Relaxed point defects in SrSmInS3Se (Pnma)

Each is one defect in a periodic cell, named by the atoms that it adds and removes. Nearby atoms may have rearranged, and its site needn't be the most stable one. Unless it was free, the lattice is the bulk crystal's, which may come from another functional.

In in place of one Se atom (In13S36Se11Sm12Sr12, charge -3), relaxed in r2SCAN+rVV10:
84
Lattice="11.4789 0 0 0 12.109 0 0 0 14.4493" pbc="T T T"
Se 1.666 3.013 0.127
Se 1.667 7.053 0.13
Se 1.664 11.101 0.129
S 5.029 3.043 1.24
S 5.028 11.077 1.24
S 5.004 7.06 1.281
Sm 7.012 1.005 1.386
Sm 6.934 5.04 1.476
Sm 6.935 9.078 1.478
In 10.806 7.063 1.643
In 10.833 3.036 1.66
In 10.834 11.089 1.666
Sr 3.038 5.035 2.312
Sr 3.038 9.082 2.315
Sr 3.105 1.007 2.356
S 8.48 3.035 2.675
S 8.44 7.059 2.686
S 8.479 11.086 2.676
S 0.077 1.007 3.048
S 0.08 5.073 3.074
S 0.087 9.052 3.075
S 5.913 1.008 3.867
S 5.813 5.055 4.157
S 5.811 9.072 4.157
S 2.627 3.049 4.417
S 2.628 11.074 4.415
S 2.71 7.058 4.481
Sr 8.717 1.006 4.939
Sr 8.829 5.056 4.896
Sr 8.827 9.065 4.896
In 5.12 2.977 5.535
In 5.109 11.15 5.535
In 5.032 7.064 5.631
Sm 1.205 1.008 5.763
Sm 1.273 5.023 5.784
Sm 1.277 9.098 5.789
S 10.806 3.022 5.885
S 10.801 7.063 5.936
S 10.807 11.098 5.887
Se 7.7 3.259 7.115
Se 7.415 7.063 7.101
Se 7.694 10.865 7.116
In 4.19 1.013 7.257
Se 3.981 5.155 7.416
Se 3.976 8.98 7.416
S 0.661 1.008 8.499
S 0.678 5.043 8.508
S 0.671 9.082 8.513
Sm 10.214 3.043 8.621
Sm 10.219 7.059 8.648
Sm 10.212 11.088 8.621
In 6.374 1.003 8.941
In 6.413 5.036 8.852
In 6.419 9.085 8.853
Sr 2.677 7.064 9.547
Sr 2.651 3.044 9.562
Sr 2.653 11.083 9.557
S 8.74 1.009 9.943
S 8.775 5.073 9.988
S 8.783 9.051 9.99
S 5.667 7.065 10.322
S 5.657 3.147 10.414
S 5.655 10.972 10.413
S 11.396 3.029 11.354
S 11.401 7.06 11.357
S 11.396 11.096 11.355
S 3.014 1.008 11.752
S 3.01 5.054 11.768
S 3.008 9.072 11.768
Sr 8.41 3.036 12.097
Sr 8.442 7.064 12.143
Sr 8.412 11.09 12.096
In 0.651 1.005 12.785
In 0.652 5.042 12.796
In 0.652 9.078 12.793
Sm 4.532 3.04 12.98
Sm 4.542 7.064 12.994
Sm 4.53 11.088 12.98
S 6.437 1.008 13.119
S 6.475 5.074 13.21
S 6.476 9.055 13.214
Se 9.793 1.009 14.283
Se 9.812 5.045 14.307
Se 9.818 9.086 14.309

In in place of one Se atom (In13S36Se11Sm12Sr12, charge +2, atomic moments summing to 0.6 μB), relaxed in r2SCAN+rVV10:
84
Lattice="11.4789 0 0 0 12.109 0 0 0 14.4493" pbc="T T T"
Se 1.656 3.02 0.123
Se 1.632 7.055 0.142
Se 1.652 11.108 0.12
S 5.035 3.027 1.304
S 4.999 7.073 1.25
S 5.029 11.12 1.306
Sm 6.974 1.015 1.373
Sm 6.966 5.073 1.384
Sm 6.953 9.074 1.397
In 10.771 3.056 1.625
In 10.779 11.082 1.632
In 10.832 7.064 1.676
Sr 3.01 1.019 2.278
Sr 3.017 5.051 2.301
Sr 3.003 9.07 2.281
S 8.457 7.072 2.649
S 8.413 3.034 2.668
S 8.418 11.103 2.666
S 0.023 1.023 3.035
S 0.071 5.025 3.098
S 0.061 9.093 3.093
S 5.805 5.208 4.011
S 5.803 1.032 4.098
S 5.805 9.008 4.064
S 2.673 7.062 4.517
S 2.616 11.125 4.474
S 2.717 2.981 4.568
Sr 8.777 5.063 4.839
Sr 8.786 9.068 4.843
Sr 8.75 1 4.85
In 5.13 3.245 5.294
In 4.965 10.942 5.318
Sm 1.047 1.012 5.646
In 4.99 7.082 5.607
Sm 1.191 5.043 5.781
Sm 1.187 9.077 5.777
S 10.691 3.044 5.949
S 10.746 7.059 5.935
S 10.724 11.084 5.918
Se 7.295 3.012 6.976
Se 7.374 7.032 7.03
Se 7.522 11.01 7.092
In 5.501 0.785 7.337
Se 4.06 4.962 7.308
Se 4.055 9.11 7.332
S 0.886 1.005 8.403
S 0.71 5.05 8.504
S 0.701 9.075 8.499
Sm 10.266 11.092 8.648
Sm 10.309 3.019 8.684
Sm 10.252 7.062 8.653
In 6.422 5.092 8.792
In 6.46 9.037 8.797
Sr 2.688 7.066 9.549
Sr 2.64 3.087 9.633
Sr 2.63 11.038 9.634
S 8.757 5.006 9.866
S 8.776 9.085 9.917
In 6.351 1.031 9.986
S 8.831 1.016 10.025
S 5.66 7.069 10.258
S 5.553 3.27 10.436
S 5.567 10.874 10.435
S 11.444 3.027 11.336
S 11.379 7.055 11.338
S 11.436 11.103 11.332
S 3.063 1.01 11.743
S 3.007 5.081 11.777
S 3 9.052 11.783
Sr 8.427 7.058 12.097
Sr 8.53 3.088 12.205
Sr 8.525 11.046 12.203
In 0.683 1.004 12.795
In 0.658 5.069 12.799
In 0.641 9.056 12.792
Sm 4.544 7.067 12.998
S 6.434 1.018 13.053
Sm 4.46 3.071 13.073
Sm 4.467 11.064 13.07
S 6.459 5.052 13.155
S 6.461 9.08 13.161
Se 9.8 1.017 14.299
Se 9.82 5.061 14.311
Se 9.817 9.078 14.313

In in place of one Se atom (In13S36Se11Sm12Sr12, charge -2, atomic moments summing to 0.5 μB), relaxed in r2SCAN+rVV10:
84
Lattice="11.4789 0 0 0 12.109 0 0 0 14.4493" pbc="T T T"
Se 1.658 3.014 0.122
Se 1.652 7.055 0.129
Se 1.659 11.101 0.121
S 5.022 3.046 1.258
S 5.006 7.061 1.285
S 5.023 11.076 1.259
Sm 6.991 1.006 1.408
Sm 6.938 5.041 1.466
Sm 6.939 9.08 1.468
In 10.813 3.039 1.649
In 10.798 7.064 1.652
In 10.816 11.087 1.653
Sr 3.083 1.005 2.325
Sr 3.02 5.049 2.295
Sr 3.021 9.073 2.297
S 8.464 3.031 2.685
S 8.43 7.061 2.692
S 8.465 11.091 2.686
S 0.065 1.008 3.038
S 0.066 5.066 3.075
S 0.072 9.059 3.076
S 5.869 1.01 3.924
S 5.801 5.067 4.155
S 5.8 9.059 4.155
S 2.618 3.057 4.404
S 2.62 11.067 4.406
S 2.698 7.061 4.486
Sr 8.693 1.005 4.947
Sr 8.807 5.05 4.901
Sr 8.807 9.071 4.902
In 5.067 3.041 5.496
In 5.066 11.084 5.505
In 5.016 7.064 5.642
Sm 1.185 1.007 5.693
Sm 1.25 5.034 5.78
Sm 1.254 9.09 5.785
S 10.787 3.018 5.886
S 10.784 7.063 5.938
S 10.788 11.104 5.889
Se 7.638 3.208 7.12
Se 7.404 7.061 7.093
Se 7.645 10.909 7.121
In 4.368 1.009 7.23
Se 3.986 5.143 7.413
Se 3.978 8.986 7.415
S 0.779 1.009 8.446
S 0.684 5.039 8.505
S 0.68 9.085 8.51
Sm 10.232 3.035 8.617
Sm 10.233 11.092 8.618
Sm 10.231 7.061 8.651
In 6.425 5.041 8.85
In 6.431 9.082 8.851
In 6.398 1.003 9.074
Sr 2.679 7.063 9.55
Sr 2.678 3.064 9.58
Sr 2.678 11.061 9.579
S 8.786 1.008 9.962
S 8.789 5.06 9.965
S 8.794 9.064 9.97
S 5.676 7.066 10.315
S 5.677 3.154 10.433
S 5.676 10.965 10.436
S 11.412 3.022 11.335
S 11.411 11.102 11.338
S 11.406 7.061 11.354
S 3.035 1.007 11.747
S 3.018 5.055 11.769
S 3.016 9.071 11.769
Sr 8.431 3.044 12.118
Sr 8.443 7.063 12.128
Sr 8.431 11.083 12.118
In 0.662 1.006 12.78
In 0.656 5.04 12.789
In 0.656 9.081 12.788
Sm 4.532 3.041 13.001
Sm 4.544 7.064 13.001
Sm 4.531 11.086 13.002
S 6.443 1.009 13.134
S 6.476 5.074 13.208
S 6.478 9.054 13.212
Se 9.798 1.01 14.281
Se 9.816 5.047 14.304
Se 9.819 9.084 14.308

In in place of one Sr atom (In13S36Se12Sm12Sr11, charge +1), relaxed in r2SCAN+rVV10:
84
Lattice="11.4789 0 0 0 12.109 0 0 0 14.4493" pbc="T T T"
Se 1.651 6.964 0.101
Se 1.623 10.993 0.131
Se 1.899 2.619 0.418
S 5.09 3.092 1.309
S 5.013 7.083 1.288
Sm 6.977 5.072 1.434
S 4.839 11.271 1.36
Sm 6.885 1.053 1.488
Sm 6.896 9.124 1.485
In 10.821 2.999 1.648
In 10.733 11.029 1.595
In 10.818 7.04 1.655
Sr 3.066 5.014 2.298
Sr 3.008 9.074 2.286
In 2.622 0.925 2.409
S 8.478 3.033 2.7
S 8.452 7.104 2.689
S 8.422 11.12 2.707
S 0.086 0.939 3.086
S 0.101 5.011 3.081
S 0.067 9.077 3.077
S 5.831 5.06 4.127
S 5.81 9.105 4.127
S 5.919 1.036 4.192
S 2.749 2.888 4.373
S 2.747 11.208 4.379
S 2.702 7.059 4.488
Sr 8.793 1.017 4.937
Sr 8.79 5.047 4.888
Sr 8.785 9.094 4.906
In 5.094 3.031 5.544
In 5.058 7.07 5.549
In 5.104 11.144 5.549
Sm 1.239 1.006 5.838
Sm 1.248 5.021 5.755
Sm 1.225 9.087 5.75
S 10.797 3.014 5.943
S 10.8 7.051 5.902
S 10.792 11.109 5.938
Se 7.424 3.06 7.12
Se 7.395 7.08 7.089
Se 7.418 11.112 7.11
Se 4.07 1.01 7.337
Se 4.049 5.019 7.295
Se 4.043 9.122 7.286
S 0.716 1.02 8.538
S 0.717 5.057 8.494
S 0.712 9.082 8.47
Sm 10.243 7.076 8.616
Sm 10.275 3.043 8.674
Sm 10.26 11.102 8.663
In 6.417 1.026 8.899
In 6.433 5.05 8.88
In 6.403 9.108 8.87
Sr 2.694 7.072 9.535
Sr 2.699 11.098 9.548
Sr 2.712 3.037 9.559
S 8.785 1.021 9.935
S 8.793 5.064 9.942
S 8.76 9.089 9.918
S 5.661 3.046 10.328
S 5.637 7.073 10.293
S 5.651 11.112 10.317
S 11.371 7.149 11.288
S 11.395 11.101 11.347
S 11.444 3.038 11.43
S 3.031 1.018 11.749
S 3.004 5.019 11.807
S 3.026 9.084 11.755
Sr 8.438 3.029 12.128
Sr 8.401 7.096 12.106
Sr 8.422 11.106 12.125
In 0.595 5.185 12.652
In 0.688 0.957 12.808
In 0.656 9.098 12.789
Sm 4.516 7.072 13.019
Sm 4.482 11.133 13.04
Sm 4.552 3.014 13.054
S 6.464 1.003 13.19
S 6.474 5.074 13.16
S 6.41 9.134 13.211
Se 9.859 0.986 14.323
Se 9.903 4.981 14.304
Se 9.784 9.025 14.299

In in place of one Sm atom (In13S36Se12Sm11Sr12, charge -2), relaxed in r2SCAN+rVV10:
84
Lattice="11.4789 0 0 0 12.109 0 0 0 14.4493" pbc="T T T"
Se 1.676 3.024 0.111
Se 1.658 7.06 0.116
Se 1.679 11.109 0.114
S 5.021 3.025 1.285
S 5.024 7.065 1.268
S 5.022 11.101 1.286
Sm 6.949 1.009 1.456
Sm 6.955 5.041 1.45
Sm 6.959 9.089 1.451
In 10.809 3.014 1.643
In 10.813 11.112 1.648
In 10.809 7.063 1.66
Sr 3.035 5.062 2.311
Sr 3.043 9.065 2.314
Sr 3.033 1.008 2.436
S 8.444 3.026 2.694
S 8.449 7.064 2.694
S 8.448 11.103 2.696
S 0.061 1.011 3.052
S 0.077 5.043 3.071
S 0.081 9.082 3.072
S 5.855 1.008 4.146
S 5.85 5.06 4.138
S 5.85 9.067 4.134
S 2.763 3.137 4.461
S 2.692 7.064 4.513
S 2.763 10.997 4.468
Sr 8.868 1.009 4.917
Sr 8.79 5.048 4.915
Sr 8.795 9.079 4.914
In 5.048 3.028 5.565
In 5.049 7.063 5.552
In 5.052 11.098 5.563
In 1.246 1.016 5.835
Sm 1.215 5.003 5.788
Sm 1.219 9.124 5.787
S 10.774 7.064 5.921
S 10.738 3.071 5.954
S 10.743 11.055 5.955
Se 7.401 3.071 7.08
Se 7.405 7.067 7.103
Se 7.403 11.061 7.083
Se 4.136 1.003 7.403
Se 4.072 5.067 7.367
Se 4.077 9.059 7.366
S 0.717 5.052 8.523
S 0.721 9.071 8.524
S 0.653 1.008 8.6
Sm 10.257 3.013 8.642
Sm 10.261 7.063 8.642
Sm 10.26 11.113 8.642
In 6.373 1.009 8.868
In 6.416 5.041 8.878
In 6.418 9.089 8.88
Sr 2.676 3.009 9.515
Sr 2.698 7.064 9.534
Sr 2.676 11.116 9.518
S 8.719 1.007 9.908
S 8.777 5.052 9.937
S 8.78 9.072 9.941
S 5.649 3.057 10.344
S 5.666 7.066 10.324
S 5.65 11.07 10.347
S 11.395 3.034 11.357
S 11.392 7.059 11.356
S 11.397 11.09 11.356
S 3.029 1.009 11.731
S 3.029 5.041 11.735
S 3.027 9.083 11.74
Sr 8.418 3.023 12.106
Sr 8.434 7.064 12.125
Sr 8.418 11.104 12.106
In 0.663 1.006 12.782
In 0.664 5.037 12.784
In 0.662 9.086 12.785
Sm 4.509 3.022 13.007
Sm 4.519 7.062 12.992
Sm 4.508 11.105 13.009
S 6.44 1.009 13.175
S 6.45 5.048 13.177
S 6.45 9.078 13.179
Se 9.78 1.006 14.261
Se 9.797 5.037 14.317
Se 9.799 9.088 14.32

Sr in place of one Sm atom (In24S72Se24Sm23Sr25, charge -1), relaxed in r2SCAN+rVV10:
168
Lattice="-11.4789 -12.109 0 11.4789 -12.109 0 -11.4789 0 14.4493" pbc="T T T"
Se 1.664 -21.19 0.111
Se 1.66 -17.15 0.118
Se -9.815 -13.123 0.111
Se 1.662 -13.12 0.133
Se 1.663 -9.085 0.133
Se 1.66 -5.054 0.118
S -6.457 -17.157 1.276
S 5.021 -17.151 1.276
S -6.459 -13.12 1.283
S 5.019 -13.117 1.28
S -6.458 -9.078 1.282
S 5.02 -9.083 1.28
Sm -4.526 -19.173 1.433
Sm -4.524 -15.137 1.434
Sm 6.952 -15.135 1.433
Sm -4.531 -11.099 1.437
Sm 6.957 -11.099 1.435
Sm -4.524 -7.062 1.434
In -0.682 -21.201 1.64
In -0.683 -0.999 1.64
In -0.674 -17.151 1.654
In -0.673 -13.118 1.656
In -0.673 -9.08 1.657
In -0.674 -5.048 1.655
Sr -8.442 -15.154 2.306
Sr 3.038 -15.136 2.319
Sr 3.036 -11.1 2.32
Sr 3.038 -7.064 2.319
Sr -8.442 -7.045 2.305
Sr -8.443 -11.099 2.351
S -3.044 -21.185 2.696
S -3.037 -17.157 2.692
S -3.038 -13.117 2.699
S -3.038 -9.082 2.699
S -3.037 -5.042 2.692
S -3.044 -1.014 2.696
S -11.416 -11.101 3.036
S 0.07 -19.175 3.07
S 0.079 -15.134 3.092
S 0.074 -11.1 3.09
S 0.08 -7.065 3.092
S 0.069 -3.025 3.07
S -5.676 -19.173 4.122
S -5.637 -15.153 4.128
S -5.656 -11.099 4.131
S 5.825 -11.099 4.13
S -5.637 -7.045 4.128
S -5.675 -3.025 4.122
S -8.781 -17.159 4.518
S 2.698 -17.15 4.518
S -8.73 -13.193 4.476
S 2.701 -13.118 4.516
S 2.702 -9.081 4.516
S -8.73 -9.006 4.476
Sr -2.726 -19.158 4.905
Sr -2.696 -15.138 4.898
Sr -14.138 -11.099 4.894
Sr -2.705 -11.099 4.904
Sr -2.695 -7.061 4.898
Sr -2.725 -3.041 4.904
In -6.416 -13.131 5.549
In -6.415 -9.068 5.549
In -6.417 -21.194 5.562
In -6.419 -17.154 5.562
In 5.062 -13.115 5.562
In -6.418 -5.044 5.561
Sm -10.28 -15.121 5.772
Sm 1.216 -15.138 5.787
Sr -10.228 -11.1 5.819
Sm 1.216 -11.099 5.787
Sm -10.28 -7.078 5.772
Sm 1.217 -7.062 5.788
S -0.719 -17.145 5.933
S -0.713 -13.115 5.931
S -0.713 -9.083 5.93
S -0.719 -5.054 5.933
S -12.263 -13.196 5.959
S -12.263 -9.004 5.959
Se -4.114 -21.199 7.101
Se -4.08 -17.16 7.1
Se -15.593 -13.103 7.1
Se -4.062 -13.136 7.085
Se -4.062 -9.06 7.085
Se -4.08 -5.033 7.1
Se -7.418 -19.171 7.348
Se 4.042 -11.102 7.35
Se -7.418 -3.032 7.349
Se -7.396 -15.146 7.356
Se -7.324 -11.102 7.385
Se -7.395 -7.058 7.355
S -10.77 -19.17 8.507
S -10.751 -15.139 8.509
S 0.709 -15.138 8.507
S 0.705 -11.1 8.507
S -10.752 -7.06 8.51
Sm -1.225 -13.119 8.648
S -10.792 -11.1 8.64
Sm -1.225 -9.079 8.648
Sm -1.218 -17.164 8.654
Sm -12.697 -17.144 8.654
Sm -12.684 -13.111 8.667
Sm -12.684 -9.087 8.668
In -5.074 -19.179 8.877
In -5.069 -15.135 8.88
In -16.568 -11.099 8.882
In -5.06 -11.1 8.882
In -5.068 -7.064 8.88
In -5.073 -3.019 8.877
Sr -8.787 -21.187 9.542
Sr -8.777 -17.155 9.541
Sr -8.78 -13.112 9.547
Sr 2.692 -13.121 9.542
Sr -8.78 -9.087 9.547
Sr -8.777 -5.044 9.541
S -14.188 -15.13 9.927
S -2.703 -15.142 9.922
S -14.203 -11.099 9.923
S -2.704 -11.099 9.92
S -14.188 -7.069 9.927
S -2.702 -7.057 9.922
S -5.832 -21.188 10.322
S -5.815 -17.158 10.316
S -17.31 -13.119 10.323
S -5.81 -13.122 10.326
S -5.81 -9.078 10.326
S -5.815 -5.041 10.316
S -11.561 -21.19 11.339
S -0.082 -13.117 11.34
S -11.562 -17.156 11.351
S -11.568 -13.132 11.382
S -11.568 -9.066 11.382
S -11.562 -5.043 11.351
S -8.454 -23.208 11.737
S -8.442 -19.169 11.743
S -8.449 -15.135 11.742
S -8.449 -7.064 11.743
S -8.443 -3.029 11.743
S -8.445 -11.1 11.753
Sr -14.521 -17.152 12.123
Sr -3.042 -17.156 12.123
Sr -14.529 -13.115 12.125
Sr -3.046 -13.119 12.116
Sr -14.529 -9.083 12.125
Sr -3.045 -9.08 12.116
In -10.818 -23.208 12.782
In -10.81 -19.178 12.78
In -10.812 -15.144 12.795
In -10.813 -11.1 12.788
In -10.813 -7.056 12.796
In -10.811 -3.022 12.78
Sm -6.957 -17.149 13.004
Sm -18.445 -13.112 13.011
Sm -6.957 -13.124 13.009
Sm -18.445 -9.086 13.011
Sm -6.957 -9.076 13.008
Sm -6.957 -5.05 13.005
S -16.51 -15.134 13.161
S -5.02 -15.138 13.163
S -16.509 -11.099 13.165
S -5.032 -11.1 13.161
S -16.51 -7.065 13.16
S -5.02 -7.061 13.163
Se -13.143 -19.172 14.313
Se -13.155 -15.137 14.323
Se -13.148 -11.096 14.322
Se -1.688 -11.097 14.271
Se -13.155 -7.056 14.323
Se -13.143 -3.022 14.313
